Relaxed point defects in Ni13Si3 (Im-3m)

Each is one defect in a periodic cell, named by the atoms that it adds and removes. Nearby atoms may have rearranged, and its site needn't be the most stable one. Unless it was free, the lattice is the bulk crystal's, which may come from another functional.

One Ni vacancy (Ni51Si12, net moment 15.3 μB), relaxed in r2SCAN:
63
Lattice="6.9404 6.9404 0 0 -6.9404 6.9404 6.9404 0 -6.9404" pbc="T T T"
Ni 5.213 0 -5.213
Ni 6.94 1.727 -5.213
Ni 5.215 -1.725 -3.475
Ni 8.666 -1.725 -3.475
Si 3.47 0 -3.47
Si 6.94 0 -3.492
Ni 5.215 1.725 -3.475
Ni 8.666 1.725 -3.475
Si 6.94 3.47 -3.47
Ni 10.411 3.47 -3.47
Ni 5.215 -3.475 -1.725
Ni 8.666 -3.475 -1.725
Ni 3.465 -1.725 -1.725
Ni 6.94 -1.745 -1.745
Ni 10.416 -1.725 -1.725
Ni 1.727 0 -1.727
Ni 5.196 0 -1.745
Ni 8.685 0 -1.745
Ni 3.465 1.725 -1.725
Ni 6.94 1.745 -1.745
Ni 10.416 1.725 -1.725
Ni 5.215 3.475 -1.725
Ni 8.666 3.475 -1.725
Ni 6.94 5.213 -1.727
Ni 5.213 -5.213 0
Si 3.47 -3.47 0
Si 6.94 -3.492 0
Ni 1.727 -1.727 0
Ni 5.196 -1.745 0
Ni 8.685 -1.745 0
Si 3.448 0 0
Ni 6.94 0 0
Si 10.433 0 0
Ni 1.727 1.727 0
Ni 5.196 1.745 0
Ni 8.685 1.745 0
Si 3.47 3.47 0
Si 6.94 3.492 0
Ni 5.213 5.213 0
Ni 5.215 -3.475 1.725
Ni 8.666 -3.475 1.725
Ni 0 -1.727 1.727
Ni 3.465 -1.725 1.725
Ni 6.94 -1.745 1.745
Ni 10.416 -1.725 1.725
Ni 1.727 0 1.727
Ni 5.196 0 1.745
Ni 8.685 0 1.745
Ni 3.465 1.725 1.725
Ni 6.94 1.745 1.745
Ni 10.416 1.725 1.725
Ni 5.215 3.475 1.725
Ni 8.666 3.475 1.725
Si 0 -3.47 3.47
Ni 3.47 -3.47 3.47
Ni 5.215 -1.725 3.475
Ni 8.666 -1.725 3.475
Si 3.47 0 3.47
Si 6.94 0 3.492
Ni 5.215 1.725 3.475
Ni 8.666 1.725 3.475
Ni 0 -5.213 5.213
Ni 5.213 0 5.213

One Si vacancy (Ni52Si11, net moment 18.5 μB), relaxed in r2SCAN:
63
Lattice="6.9404 6.9404 0 0 -6.9404 6.9404 6.9404 0 -6.9404" pbc="T T T"
Ni 5.199 0.002 -5.195
Ni 8.681 0.002 -5.195
Ni 6.94 1.745 -5.195
Ni 5.214 -1.725 -3.47
Ni 8.667 -1.725 -3.47
Si 3.47 0 -3.47
Si 6.94 0.035 -3.47
Ni 5.222 1.744 -3.47
Ni 8.659 1.744 -3.47
Ni 10.391 3.47 -3.47
Ni 5.214 -3.47 -1.725
Ni 8.667 -3.47 -1.725
Ni 3.471 -1.729 -1.729
Ni 6.94 -1.743 -1.743
Ni 10.41 -1.729 -1.729
Ni 5.199 0.002 -1.745
Ni 8.681 0.002 -1.745
Ni 3.47 1.729 -1.729
Ni 6.94 1.745 -1.745
Ni 10.411 1.729 -1.729
Ni 5.222 3.47 -1.744
Ni 8.659 3.47 -1.744
Ni 6.94 5.195 -1.745
Ni 5.199 -5.195 0.002
Ni 8.681 -5.195 0.002
Si 3.47 -3.47 0
Si 6.94 -3.47 0.035
Ni 5.199 -1.745 0.002
Ni 8.681 -1.745 0.002
Ni 0 0 0
Si 3.47 0 0
Ni 6.94 0 0
Si 10.411 0 0
Ni 5.199 1.745 -0.002
Ni 8.681 1.745 -0.002
Si 3.47 3.47 0
Si 6.94 3.47 -0.035
Ni 5.199 5.195 -0.002
Ni 8.681 5.195 -0.002
Ni 5.222 -3.47 1.744
Ni 8.659 -3.47 1.744
Ni 0 -1.743 1.743
Ni 3.47 -1.729 1.729
Ni 6.94 -1.745 1.745
Ni 10.411 -1.729 1.729
Ni 5.199 -0.002 1.745
Ni 8.681 -0.002 1.745
Ni 3.471 1.729 1.729
Ni 6.94 1.743 1.743
Ni 10.41 1.729 1.729
Ni 5.214 3.47 1.725
Ni 8.667 3.47 1.725
Si 0 -3.47 3.47
Ni 3.489 -3.47 3.47
Ni 5.222 -1.744 3.47
Ni 8.659 -1.744 3.47
Si 3.47 0 3.47
Si 6.94 -0.035 3.47
Ni 5.214 1.725 3.47
Ni 8.667 1.725 3.47
Ni 0 -5.198 5.198
Ni 5.199 -0.002 5.195
Ni 8.681 -0.002 5.195
